Relaxed structures from a DFT study of the bcc W(001) / 14.9 O atoms per nm² / bcc W(001) junction

They can include metastable forms and reference structures, such as a clean host or a free molecule. Learned potentials proposed many of the starting structures, and made any amorphous part.

The stack (O9W84), relaxed in r2SCAN under constraints:
93
Lattice="7.0861 0 0 2.8344 8.5033 0 0 0 36" pbc="T T F"
W 4.96 0.709 6.5
W 0.709 2.126 6.5
W 3.543 3.543 6.5
W 6.377 4.96 6.5
W 2.126 6.377 6.5
W 4.96 7.795 6.5
W 0 0 8.084
W 2.834 1.417 8.084
W 5.669 2.834 8.084
W 1.417 4.252 8.084
W 4.252 5.669 8.084
W 7.086 7.086 8.084
W 4.96 0.709 9.669
W 0.709 2.126 9.669
W 3.543 3.543 9.669
W 6.377 4.96 9.669
W 2.126 6.377 9.669
W 4.96 7.795 9.669
W 0 0 11.246
W 2.834 1.417 11.241
W 5.669 2.834 11.246
W 1.417 4.252 11.241
W 4.252 5.669 11.246
W 7.086 7.086 11.241
W 4.963 0.71 12.822
W 7.792 2.124 12.822
W 3.546 3.545 12.822
W 6.374 4.959 12.822
W 2.129 6.379 12.822
W 4.957 7.793 12.822
W 0 0 14.395
W 2.834 1.417 14.367
W 5.669 2.834 14.395
W 1.417 4.252 14.367
W 4.252 5.669 14.395
W 7.086 7.086 14.367
W 4.884 0.673 16.001
W 0.785 2.162 16.001
W 3.467 3.507 16.001
W 6.453 4.996 16.001
W 9.136 6.342 16.001
W 5.036 7.83 16.001
O 1.632 0.816 17.391
O 6.377 1.417 17.351
O 4.036 2.018 17.391
O 7.301 3.651 17.391
O 4.96 4.252 17.351
O 2.619 4.853 17.391
O 5.884 6.485 17.391
O 3.543 7.086 17.351
O 8.288 7.687 17.391
W 0 0 18.754
W 5.669 2.834 18.754
W 4.252 5.669 18.754
W 2.834 1.417 18.879
W 1.417 4.252 18.879
W 7.086 7.086 18.879
W 4.963 0.71 20.417
W 7.792 2.124 20.417
W 3.546 3.545 20.417
W 6.375 4.959 20.417
W 2.129 6.379 20.417
W 4.957 7.793 20.417
W 0 0 21.989
W 2.835 1.417 22.009
W 5.669 2.834 21.989
W 1.417 4.252 22.009
W 4.252 5.669 21.989
W 7.086 7.086 22.009
W 4.961 0.709 23.568
W 0.708 2.126 23.568
W 3.544 3.543 23.568
W 6.377 4.96 23.568
W 2.127 6.378 23.568
W 4.96 7.795 23.568
W 0 0 25.146
W 2.835 1.417 25.146
W 5.669 2.834 25.146
W 1.418 4.252 25.146
W 4.252 5.669 25.146
W 7.086 7.086 25.146
W 4.961 0.709 26.731
W 0.709 2.126 26.731
W 3.543 3.543 26.731
W 6.378 4.96 26.731
W 2.126 6.377 26.731
W 4.961 7.795 26.731
W 0 0 28.315
W 2.835 1.417 28.315
W 5.669 2.834 28.315
W 1.418 4.252 28.315
W 4.252 5.669 28.315
W 7.086 7.086 28.315

The stack (O9W84), relaxed in r2SCAN under constraints:
93
Lattice="7.0861 0 0 2.8344 8.5033 0 0 0 36" pbc="T T F"
W 4.96 0.709 6.5
W 0.709 2.126 6.5
W 3.543 3.543 6.5
W 6.377 4.96 6.5
W 2.126 6.377 6.5
W 4.96 7.795 6.5
W 0 0 8.084
W 2.834 1.417 8.084
W 5.669 2.834 8.084
W 1.417 4.252 8.084
W 4.252 5.669 8.084
W 7.086 7.086 8.084
W 4.96 0.709 9.669
W 0.709 2.126 9.669
W 3.543 3.543 9.669
W 6.377 4.96 9.669
W 2.126 6.377 9.669
W 4.96 7.795 9.669
W 0 0 11.247
W 2.835 1.415 11.245
W 5.668 2.835 11.246
W 1.417 4.252 11.239
W 4.253 5.669 11.246
W 7.086 7.088 11.245
W 4.959 0.711 12.823
W 7.789 2.124 12.82
W 3.541 3.539 12.811
W 6.38 4.964 12.811
W 2.131 6.379 12.82
W 4.962 7.793 12.823
W 0 0 14.398
W 2.815 1.404 14.387
W 5.656 2.839 14.388
W 1.417 4.252 14.356
W 4.265 5.664 14.388
W 7.106 7.1 14.387
W 4.986 0.703 16.032
W 7.749 2.07 16.01
W 3.505 3.503 15.954
W 6.416 5.001 15.954
W 2.172 6.433 16.01
W 4.934 7.8 16.032
O 3.543 0 17.421
O 6.497 1.214 17.424
O 4.362 2.317 17.403
O 2.009 2.687 17.402
O 6.868 3.622 17.393
O 3.053 4.881 17.393
O 7.912 5.816 17.402
O 5.559 6.186 17.403
O 3.424 7.289 17.424
W 2.854 1.428 18.81
W 1.417 4.252 18.772
W 7.066 7.075 18.81
W 0 0 18.906
W 5.703 2.816 18.86
W 4.217 5.687 18.86
W 0.728 2.127 20.441
W 3.548 3.543 20.427
W 6.373 4.96 20.427
W 9.193 6.376 20.441
W 4.966 0.692 20.452
W 4.955 7.811 20.452
W 0 0 22.028
W 2.837 1.419 22.013
W 5.672 2.834 22.017
W 1.417 4.252 22
W 4.249 5.669 22.017
W 7.083 7.085 22.013
W 4.96 0.71 23.59
W 0.71 2.128 23.585
W 3.544 3.544 23.581
W 6.376 4.96 23.581
W 9.21 6.375 23.585
W 4.961 7.794 23.59
W 0 0 25.163
W 2.834 1.417 25.163
W 5.669 2.835 25.163
W 1.417 4.252 25.163
W 4.252 5.669 25.163
W 7.086 7.086 25.163
W 4.96 0.709 26.747
W 0.709 2.126 26.747
W 3.543 3.543 26.747
W 6.377 4.96 26.747
W 2.126 6.378 26.747
W 4.96 7.795 26.747
W 0 0 28.332
W 2.834 1.417 28.332
W 5.669 2.835 28.332
W 1.417 4.252 28.332
W 4.252 5.669 28.332
W 7.086 7.086 28.332

The stack (O9W84), relaxed in r2SCAN under constraints:
93
Lattice="7.0861 0 0 2.8344 8.5033 0 0 0 36" pbc="T T F"
W 4.96 0.709 6.5
W 0.709 2.126 6.5
W 3.543 3.543 6.5
W 6.377 4.96 6.5
W 2.126 6.377 6.5
W 4.96 7.795 6.5
W 0 0 8.084
W 2.834 1.417 8.084
W 5.669 2.834 8.084
W 1.417 4.252 8.084
W 4.252 5.669 8.084
W 7.086 7.086 8.084
W 4.96 0.709 9.669
W 0.709 2.126 9.669
W 3.543 3.543 9.669
W 6.377 4.96 9.669
W 2.126 6.377 9.669
W 4.96 7.795 9.669
W 7.085 0 11.247
W 2.835 1.417 11.247
W 5.668 2.834 11.247
W 1.418 4.252 11.247
W 4.251 5.669 11.247
W 7.087 7.086 11.247
W 4.96 0.709 12.825
W 0.708 2.126 12.805
W 3.543 3.543 12.825
W 6.377 4.96 12.805
W 2.126 6.378 12.825
W 4.96 7.795 12.805
W 2.837 1.419 14.397
W 5.666 2.833 14.397
W 1.42 4.253 14.397
W 4.248 5.668 14.397
W 7.089 7.088 14.397
W 9.917 8.502 14.397
W 0.708 2.126 15.935
W 6.377 4.96 15.935
W 4.96 7.795 15.935
W 4.96 0.709 16.061
W 3.543 3.543 16.061
W 2.126 6.378 16.061
O 6.592 1.525 17.424
O 1.91 2.727 17.424
O 5.175 4.359 17.424
O 7.579 5.562 17.424
O 3.758 7.194 17.424
O 6.162 8.396 17.424
O 4.251 2.126 17.464
O 2.834 4.96 17.464
O 8.503 7.795 17.464
W 0.076 0.036 18.814
W 2.758 1.382 18.814
W 5.745 2.87 18.814
W 8.427 4.216 18.814
W 4.327 5.705 18.814
W 7.01 7.051 18.814
W 4.96 0.709 20.42
W 0.708 2.126 20.447
W 3.543 3.543 20.42
W 6.377 4.96 20.447
W 2.125 6.378 20.42
W 4.96 7.795 20.447
W 2.837 1.419 21.992
W 5.666 2.833 21.992
W 1.42 4.253 21.992
W 4.248 5.667 21.992
W 7.089 7.088 21.992
W 9.917 8.502 21.992
W 4.96 0.709 23.569
W 0.708 2.126 23.574
W 3.543 3.543 23.569
W 6.377 4.96 23.574
W 2.125 6.378 23.569
W 4.96 7.795 23.574
W 0 0 25.146
W 2.834 1.417 25.146
W 5.668 2.835 25.146
W 1.417 4.252 25.146
W 4.251 5.669 25.146
W 7.086 7.086 25.146
W 4.96 0.709 26.731
W 0.708 2.126 26.731
W 3.543 3.543 26.731
W 6.377 4.96 26.731
W 2.125 6.378 26.731
W 4.96 7.795 26.731
W 0 0 28.315
W 2.834 1.417 28.315
W 5.668 2.835 28.315
W 1.417 4.252 28.315
W 4.251 5.669 28.315
W 7.086 7.086 28.315

The stack (O9W84), relaxed in r2SCAN under constraints:
93
Lattice="7.0861 0 0 2.8344 8.5033 0 0 0 36" pbc="T T F"
W 4.96 0.709 6.5
W 0.709 2.126 6.5
W 3.543 3.543 6.5
W 6.377 4.96 6.5
W 2.126 6.377 6.5
W 4.96 7.795 6.5
W 0 0 8.084
W 2.834 1.417 8.084
W 5.669 2.834 8.084
W 1.417 4.252 8.084
W 4.252 5.669 8.084
W 7.086 7.086 8.084
W 4.96 0.709 9.669
W 0.709 2.126 9.669
W 3.543 3.543 9.669
W 6.377 4.96 9.669
W 2.126 6.377 9.669
W 4.96 7.795 9.669
W 0.004 0.003 11.244
W 8.5 4.251 11.246
W 4.253 5.672 11.238
W 7.091 7.088 11.241
W 2.839 1.422 11.255
W 5.663 2.828 11.253
W 4.963 0.696 12.819
W 7.788 2.126 12.83
W 3.534 3.555 12.813
W 6.37 4.952 12.798
W 2.134 6.381 12.806
W 4.962 7.8 12.818
W 0.028 0.012 14.392
W 2.831 1.42 14.407
W 5.646 2.838 14.398
W 8.482 4.255 14.397
W 4.27 5.677 14.383
W 7.083 7.052 14.372
O 4.255 2.143 15.834
W 6.357 4.971 15.946
W 2.156 6.408 15.977
W 4.968 7.848 16.031
W 5.004 0.386 16.092
W 0.706 2.11 16.055
W 3.296 3.802 16.108
O 7.041 3.739 17.436
O 5.809 6.236 17.429
O 3.624 7.26 17.433
O 3.399 0.196 17.468
O 6.337 1.401 17.458
O 2.184 2.659 17.481
O 2.629 5.061 17.475
O 8.354 7.524 17.458
W 4.235 5.653 18.8
W 5.734 2.873 18.885
W 8.435 4.263 18.919
W 6.979 7.04 18.925
W 9.868 8.472 18.878
W 2.73 1.396 18.97
W 3.52 3.529 20.447
W 4.886 0.709 20.482
W 7.728 2.113 20.497
W 6.32 4.959 20.481
W 9.144 6.374 20.481
W 4.879 7.787 20.491
W 4.187 5.659 22.042
W 2.775 1.415 22.07
W 5.604 2.828 22.057
W 8.449 4.245 22.058
W 7.021 7.08 22.061
W 9.852 8.496 22.059
W 4.896 0.703 23.628
W 7.731 2.122 23.628
W 3.482 3.539 23.622
W 6.314 4.953 23.625
W 9.148 6.37 23.626
W 4.894 7.786 23.628
W 2.772 1.411 25.205
W 5.606 2.829 25.205
W 8.441 4.246 25.205
W 4.189 5.663 25.205
W 7.023 7.08 25.205
W 9.858 8.498 25.205
W 4.898 0.703 26.789
W 7.732 2.12 26.789
W 3.48 3.537 26.789
W 6.315 4.954 26.789
W 9.149 6.372 26.789
W 4.898 7.789 26.789
W 2.772 1.411 28.374
W 5.606 2.829 28.374
W 8.441 4.246 28.374
W 4.189 5.663 28.374
W 7.023 7.08 28.374
W 9.858 8.498 28.374

The stack (O9W84), relaxed in r2SCAN under constraints:
93
Lattice="7.0861 0 0 2.8344 8.5033 0 0 0 36" pbc="T T F"
W 4.96 0.709 6.5
W 0.709 2.126 6.5
W 3.543 3.543 6.5
W 6.377 4.96 6.5
W 2.126 6.377 6.5
W 4.96 7.795 6.5
W 0 0 8.084
W 2.834 1.417 8.084
W 5.669 2.834 8.084
W 1.417 4.252 8.084
W 4.252 5.669 8.084
W 7.086 7.086 8.084
W 4.96 0.709 9.669
W 0.709 2.126 9.669
W 3.543 3.543 9.669
W 6.377 4.96 9.669
W 2.126 6.377 9.669
W 4.96 7.795 9.669
W 0.001 0.004 11.24
W 2.833 1.417 11.246
W 5.666 2.832 11.24
W 4.254 5.67 11.249
W 8.503 4.258 11.253
W 7.091 7.079 11.254
W 4.956 0.708 12.823
W 7.793 2.134 12.809
W 3.527 3.54 12.824
W 6.365 4.944 12.81
W 2.142 6.393 12.811
W 4.978 7.8 12.816
W 0.03 0.04 14.381
W 2.822 1.425 14.402
W 5.635 2.792 14.39
W 8.476 4.254 14.394
W 4.274 5.648 14.393
W 7.104 7.1 14.382
O 7.789 5.676 15.802
W 7.754 2.126 16.002
W 3.445 3.418 16.043
W 2.394 6.597 16.048
W 5.045 7.894 16.004
W 4.884 0.744 16.07
W 6.102 4.755 16.071
O 2.653 5.027 17.421
O 5.844 6.295 17.413
O 3.669 7.32 17.436
O 3.366 0.228 17.465
O 6.385 1.489 17.453
O 2.064 2.674 17.466
O 4.899 4.013 17.453
O 8.376 7.664 17.454
W 4.238 5.683 18.846
W 7.031 0.023 18.884
W 2.738 1.422 18.944
W 5.677 2.805 18.904
W 1.463 4.204 18.889
W 7.016 7.092 18.901
W 6.36 4.943 20.439
W 4.899 0.725 20.491
W 7.745 2.112 20.495
W 3.506 3.545 20.47
W 9.168 6.384 20.454
W 4.908 7.792 20.482
W 4.213 5.664 22.032
W 2.787 1.415 22.071
W 5.626 2.837 22.061
W 8.463 4.252 22.055
W 7.041 7.081 22.051
W 9.872 8.5 22.054
W 4.913 0.704 23.628
W 7.748 2.126 23.628
W 3.5 3.545 23.62
W 6.335 4.96 23.615
W 9.168 6.374 23.617
W 4.914 7.789 23.621
W 2.79 1.415 25.2
W 5.625 2.832 25.2
W 8.459 4.249 25.2
W 4.207 5.667 25.2
W 7.042 7.084 25.2
W 9.876 8.501 25.2
W 4.916 0.706 26.785
W 7.75 2.124 26.785
W 3.499 3.541 26.785
W 6.333 4.958 26.785
W 9.168 6.375 26.785
W 4.916 7.792 26.785
W 2.79 1.415 28.369
W 5.625 2.832 28.369
W 8.459 4.249 28.369
W 4.207 5.667 28.369
W 7.042 7.084 28.369
W 9.876 8.501 28.369

The stack (O9W86), relaxed in r2SCAN under constraints:
95
Lattice="7.0861 0 0 2.8344 8.5033 0 0 0 36" pbc="T T F"
W 4.96 0.709 6.5
W 0.709 2.126 6.5
W 3.543 3.543 6.5
W 6.377 4.96 6.5
W 2.126 6.377 6.5
W 4.96 7.795 6.5
W 0 0 8.084
W 2.834 1.417 8.084
W 5.669 2.834 8.084
W 1.417 4.252 8.084
W 4.252 5.669 8.084
W 7.086 7.086 8.084
W 4.96 0.709 9.669
W 0.709 2.126 9.669
W 3.543 3.543 9.669
W 6.377 4.96 9.669
W 2.126 6.377 9.669
W 4.96 7.795 9.669
W 2.839 1.411 11.22
W 8.499 4.258 11.221
W 7.086 7.086 11.247
W 5.669 2.834 11.253
W 4.249 5.671 11.253
W 2.837 8.5 11.252
W 4.984 0.708 12.839
W 7.776 2.118 12.808
W 3.563 3.552 12.81
W 6.354 4.961 12.843
W 2.138 6.395 12.846
W 4.948 7.776 12.845
W 2.839 1.433 14.266
W 1.413 4.237 14.269
W 7.085 7.083 14.38
W 0.023 0 14.468
W 5.67 2.84 14.491
W 4.23 5.665 14.477
W 4.755 0.749 16.041
W 0.942 2.245 15.956
W 3.303 3.414 15.979
W 9.024 6.154 16.048
W 6.582 4.917 16.07
W 5.152 8.017 16.054
O 4.89 6.025 16.43
O 9.283 8.144 16.42
O 4.713 0.916 18.008
O 7.745 2.084 17.965
O 3.607 3.599 18.006
O 2.039 6.032 18.024
O 5.082 8.111 18.036
O 6.6 4.748 18.058
W 2.777 1.608 18.201
W 1.498 4.043 18.241
O 9.702 8.472 19.531
W 4.931 0.707 19.94
W 7.721 2.006 19.986
W 3.511 3.535 20.047
W 6.353 4.87 19.986
W 9.207 6.382 19.951
W 4.98 7.862 19.99
W 2.79 1.4 21.477
W 5.632 2.801 21.499
W 8.453 4.234 21.457
W 4.214 5.668 21.475
W 7.049 7.063 21.45
W 9.881 8.462 21.636
W 4.917 0.676 23.122
W 7.761 2.109 23.12
W 3.514 3.528 23.122
W 6.344 4.94 23.123
W 9.174 6.34 23.123
W 4.93 7.764 23.129
W 2.799 1.396 24.683
W 5.632 2.811 24.683
W 8.467 4.227 24.683
W 4.219 5.644 24.679
W 7.054 7.058 24.679
W 9.884 8.477 24.705
W 4.927 0.683 26.269
W 7.761 2.101 26.269
W 3.51 3.518 26.269
W 6.344 4.935 26.269
W 9.178 6.352 26.269
W 4.927 7.77 26.269
W 2.801 1.392 27.854
W 5.635 2.809 27.854
W 8.47 4.226 27.854
W 4.218 5.644 27.854
W 7.053 7.061 27.854
W 9.887 8.478 27.854
W 4.927 0.683 29.438
W 7.761 2.101 29.438
W 3.51 3.518 29.438
W 6.344 4.935 29.438
W 9.178 6.352 29.438
W 4.927 7.77 29.438

The stack (O9W84), relaxed in r2SCAN under constraints:
93
Lattice="7.0861 0 0 2.8344 8.5033 0 0 0 36" pbc="T T F"
W 4.96 0.709 6.5
W 0.709 2.126 6.5
W 3.543 3.543 6.5
W 6.377 4.96 6.5
W 2.126 6.377 6.5
W 4.96 7.795 6.5
W 0 0 8.084
W 2.834 1.417 8.084
W 5.669 2.834 8.084
W 1.417 4.252 8.084
W 4.252 5.669 8.084
W 7.086 7.086 8.084
W 4.96 0.709 9.669
W 0.709 2.126 9.669
W 3.543 3.543 9.669
W 6.377 4.96 9.669
W 2.126 6.377 9.669
W 4.96 7.795 9.669
W 5.675 2.843 11.249
W 7.083 7.084 11.231
W 2.834 8.501 11.236
W 2.836 1.422 11.251
W 8.501 4.249 11.256
W 4.246 5.665 11.257
W 4.965 0.723 12.789
W 0.724 2.125 12.817
W 3.544 3.547 12.831
W 6.373 4.974 12.831
W 2.123 6.356 12.823
W 4.951 7.784 12.794
W 7.077 7.107 14.327
W 9.898 8.485 14.35
W 2.846 1.43 14.408
W 5.712 2.865 14.378
W 1.445 4.267 14.496
W 4.211 5.63 14.473
O 7.068 3.538 15.845
W 5.014 0.724 15.9
W 4.942 7.77 15.879
W 3.62 3.45 16.037
W 0.851 1.794 16.134
W 9.048 6.461 16.065
W 6.333 5.34 16.185
O 1.395 0.338 17.381
O 4.64 1.991 17.356
O 5.66 6.766 17.401
O 8.232 8.038 17.377
O 2.476 6.213 17.95
O 0.856 2.474 18.034
O 3.32 3.806 17.957
O 6.416 4.704 18.074
W 1.535 0.917 19.321
W 4.165 2.232 19.258
W 8.653 7.706 19.289
W 2.929 5 19.418
W 5.777 6.291 19.381
W 7.181 3.56 19.456
W 3.635 0.036 20.814
W 6.43 1.416 20.86
W 3.675 7.145 20.898
W 2.203 2.873 21.013
W 5.023 4.27 20.978
W 7.88 5.714 20.95
W 1.502 0.734 22.494
W 4.333 2.135 22.502
W 7.162 3.563 22.537
W 2.925 5.007 22.53
W 5.757 6.424 22.515
W 8.586 7.832 22.489
W 3.629 0.031 24.069
W 6.459 1.443 24.069
W 2.209 2.863 24.096
W 5.043 4.284 24.089
W 7.877 5.706 24.08
W 3.629 7.125 24.076
W 1.501 0.741 25.657
W 4.335 2.158 25.657
W 7.169 3.575 25.657
W 2.918 4.992 25.657
W 5.752 6.409 25.657
W 8.587 7.827 25.657
W 3.626 0.032 27.241
W 6.461 1.449 27.241
W 2.209 2.866 27.241
W 5.044 4.284 27.241
W 7.878 5.701 27.241
W 3.626 7.118 27.241
W 1.501 0.741 28.826
W 4.335 2.158 28.826
W 7.17 3.575 28.826
W 2.918 4.992 28.826
W 5.752 6.409 28.826
W 8.587 7.827 28.826

The stack (O9W84), relaxed in r2SCAN under constraints:
93
Lattice="7.0861 0 0 2.8344 8.5033 0 0 0 36" pbc="T T F"
W 4.96 0.709 6.5
W 0.709 2.126 6.5
W 3.543 3.543 6.5
W 6.377 4.96 6.5
W 2.126 6.377 6.5
W 4.96 7.795 6.5
W 0 0 8.084
W 2.834 1.417 8.084
W 5.669 2.834 8.084
W 1.417 4.252 8.084
W 4.252 5.669 8.084
W 7.086 7.086 8.084
W 4.96 0.709 9.669
W 0.709 2.126 9.669
W 3.543 3.543 9.669
W 6.377 4.96 9.669
W 2.126 6.377 9.669
W 4.96 7.795 9.669
W 2.83 1.416 11.248
W 5.667 2.833 11.243
W 1.417 4.253 11.249
W 4.253 5.67 11.245
W 7.088 7.086 11.249
W 2.836 8.5 11.249
W 4.955 0.703 12.812
W 7.792 2.126 12.817
W 3.539 3.543 12.797
W 6.382 4.965 12.812
W 2.13 6.371 12.825
W 4.963 7.796 12.831
W 7.079 0.005 14.402
W 2.824 1.41 14.392
W 5.646 2.844 14.363
W 1.434 4.224 14.417
W 4.27 5.686 14.379
W 7.108 7.074 14.412
W 3.585 3.558 15.884
W 6.415 4.969 15.947
W 4.946 0.665 15.99
W 7.712 2.063 15.983
W 4.976 7.801 16.033
W 2.148 6.417 16.083
O 1.533 0.967 17.434
O 6.258 1.247 17.443
O 4.103 2.358 17.402
O 6.942 3.581 17.441
O 3.079 4.885 17.389
O 5.672 6.169 17.404
O 3.488 7.218 17.438
O 6.558 8.417 17.449
W 8.371 4.716 18.199
W 7.219 6.905 18.706
W 0.006 0.015 18.847
W 2.995 1.24 18.842
W 5.594 2.773 18.865
W 4.318 5.699 18.888
O 2.057 2.967 19.068
W 3.54 3.533 20.44
W 6.413 4.911 20.445
W 5.024 0.654 20.47
W 0.76 2.123 20.463
W 2.168 6.338 20.452
W 5.007 7.762 20.476
W 2.877 1.386 22.036
W 5.705 2.803 22.023
W 4.287 5.633 22.029
W 7.131 7.041 22.019
W 2.881 8.475 22.025
W 1.444 4.242 22.065
W 5.001 0.671 23.605
W 0.747 2.09 23.602
W 3.584 3.508 23.596
W 6.411 4.927 23.614
W 2.17 6.347 23.617
W 5.006 7.758 23.609
W 2.875 1.382 25.182
W 5.71 2.799 25.182
W 1.458 4.217 25.182
W 4.293 5.634 25.182
W 7.127 7.051 25.182
W 2.875 8.468 25.182
W 5.001 0.674 26.767
W 0.749 2.091 26.767
W 3.584 3.508 26.767
W 6.418 4.925 26.767
W 2.167 6.343 26.767
W 5.001 7.76 26.767
W 2.875 1.382 28.351
W 5.71 2.799 28.351
W 1.458 4.217 28.351
W 4.293 5.634 28.351
W 7.127 7.051 28.351
W 2.875 8.468 28.351

The stack (O9W85), relaxed in r2SCAN under constraints:
94
Lattice="7.0861 0 0 2.8344 8.5033 0 0 0 36" pbc="T T F"
W 4.96 0.709 6.5
W 0.709 2.126 6.5
W 3.543 3.543 6.5
W 6.377 4.96 6.5
W 2.126 6.377 6.5
W 4.96 7.795 6.5
W 0 0 8.084
W 2.834 1.417 8.084
W 5.669 2.834 8.084
W 1.417 4.252 8.084
W 4.252 5.669 8.084
W 7.086 7.086 8.084
W 4.96 0.709 9.669
W 0.709 2.126 9.669
W 3.543 3.543 9.669
W 6.377 4.96 9.669
W 2.126 6.377 9.669
W 4.96 7.795 9.669
W 2.835 1.416 11.248
W 5.667 2.834 11.247
W 2.835 8.501 11.245
W 1.418 4.253 11.254
W 4.254 5.671 11.253
W 7.088 7.088 11.252
W 4.961 0.703 12.817
W 7.79 2.114 12.798
W 3.546 3.544 12.803
W 6.377 4.968 12.801
W 2.129 6.386 12.814
W 4.96 7.795 12.816
W 2.843 1.431 14.418
W 5.681 2.844 14.422
W 4.233 5.665 14.445
W 7.097 7.083 14.44
W 9.915 8.492 14.424
W 1.419 4.252 14.451
W 0.708 2.107 15.85
W 3.525 3.514 15.921
W 6.384 4.957 15.888
W 9.186 6.336 15.924
W 4.995 0.779 16.038
W 4.98 7.848 15.963
W 1.402 4.205 17.596
O 7.826 2.272 17.819
O 6.533 4.75 17.832
O 4.957 8.024 17.763
O 5.008 0.927 17.863
O 3.345 3.494 17.899
O 2.076 6.142 17.918
O 0.219 0.237 19.418
O 4.84 5.873 19.45
O 6.903 7.455 19.434
W 4.925 7.929 19.747
W 4.974 0.737 19.846
W 7.822 2.226 19.755
W 6.551 4.824 19.827
W 3.186 3.48 19.867
W 8.937 5.976 19.89
W 2.803 1.366 21.41
W 5.613 2.805 21.385
W 4.171 5.631 21.381
W 9.856 8.448 21.447
W 7.038 7.051 21.486
W 8.435 4.159 21.639
W 4.905 0.656 23.046
W 7.713 2.027 23.032
W 6.281 4.895 23.027
W 4.898 7.722 23.01
W 3.483 3.477 23.057
W 9.152 6.326 23.059
W 2.766 1.343 24.612
W 5.599 2.764 24.616
W 4.183 5.604 24.616
W 7.009 7.023 24.62
W 9.852 8.43 24.618
W 8.429 4.181 24.655
W 4.888 0.638 26.199
W 7.723 2.055 26.199
W 3.471 3.473 26.199
W 6.305 4.89 26.199
W 9.14 6.307 26.199
W 4.888 7.724 26.199
W 2.762 1.347 27.783
W 5.597 2.764 27.783
W 8.431 4.181 27.783
W 4.18 5.598 27.783
W 7.014 7.016 27.783
W 9.848 8.433 27.783
W 4.888 0.638 29.368
W 7.723 2.055 29.368
W 3.471 3.473 29.368
W 6.305 4.89 29.368
W 9.14 6.307 29.368
W 4.888 7.724 29.368

The stack (O9W85), relaxed in r2SCAN under constraints:
94
Lattice="7.0861 0 0 2.8344 8.5033 0 0 0 36" pbc="T T F"
W 4.96 0.709 6.5
W 0.709 2.126 6.5
W 3.543 3.543 6.5
W 6.377 4.96 6.5
W 2.126 6.377 6.5
W 4.96 7.795 6.5
W 0 0 8.084
W 2.834 1.417 8.084
W 5.669 2.834 8.084
W 1.417 4.252 8.084
W 4.252 5.669 8.084
W 7.086 7.086 8.084
W 4.96 0.709 9.669
W 0.709 2.126 9.669
W 3.543 3.543 9.669
W 6.377 4.96 9.669
W 2.126 6.377 9.669
W 4.96 7.795 9.669
W 2.835 1.417 11.241
W 4.254 5.671 11.232
W 0 0.001 11.262
W 5.668 2.831 11.258
W 1.417 4.248 11.258
W 7.086 7.09 11.261
W 4.965 0.703 12.822
W 7.78 2.116 12.82
W 3.544 3.537 12.811
W 6.385 4.955 12.817
W 9.211 6.379 12.807
W 4.962 7.814 12.82
W 4.27 5.69 14.307
W 2.837 1.411 14.36
W 5.661 2.823 14.485
W 1.404 4.214 14.461
W 7.093 7.081 14.492
W 2.833 8.498 14.491
W 2.118 6.302 15.912
W 4.883 0.79 16.007
W 0.788 2.096 15.957
W 3.556 3.79 15.977
W 6.374 4.891 16.002
W 5.004 7.684 16.083
O 2.692 1.071 16.426
O 4.462 5.674 16.438
O 4.984 0.891 17.912
O 7.851 2.376 17.923
O 3.396 3.523 17.932
O 9.016 6.295 17.874
O 6.586 4.787 17.96
O 5.193 7.603 18.009
W 1.488 4.305 18.089
O 2.873 8.48 19.385
W 5.086 0.758 19.787
W 0.738 2.003 19.849
W 2.182 6.457 19.827
W 4.94 7.805 19.818
W 3.542 3.588 19.897
W 6.45 4.97 19.917
W 2.897 1.434 21.339
W 1.449 4.26 21.335
W 7.131 7.11 21.339
W 5.722 2.845 21.352
W 4.281 5.68 21.369
W 0.039 0.008 21.531
W 5.001 0.724 22.998
W 0.759 2.152 23.001
W 3.593 3.551 23.001
W 6.417 4.979 23.006
W 2.165 6.374 23
W 5.01 7.811 23
W 0.044 0.013 24.588
W 2.878 1.431 24.559
W 5.711 2.849 24.555
W 1.462 4.264 24.557
W 4.298 5.681 24.556
W 7.132 7.098 24.558
W 5.005 0.722 26.144
W 0.753 2.139 26.144
W 3.588 3.556 26.144
W 6.422 4.973 26.144
W 2.171 6.39 26.144
W 5.005 7.808 26.144
W 0.045 0.013 27.729
W 2.879 1.43 27.729
W 5.714 2.847 27.729
W 1.462 4.265 27.729
W 4.296 5.682 27.729
W 7.131 7.099 27.729
W 5.005 0.722 29.313
W 0.753 2.139 29.313
W 3.588 3.556 29.313
W 6.422 4.973 29.313
W 2.17 6.39 29.313
W 5.005 7.808 29.313
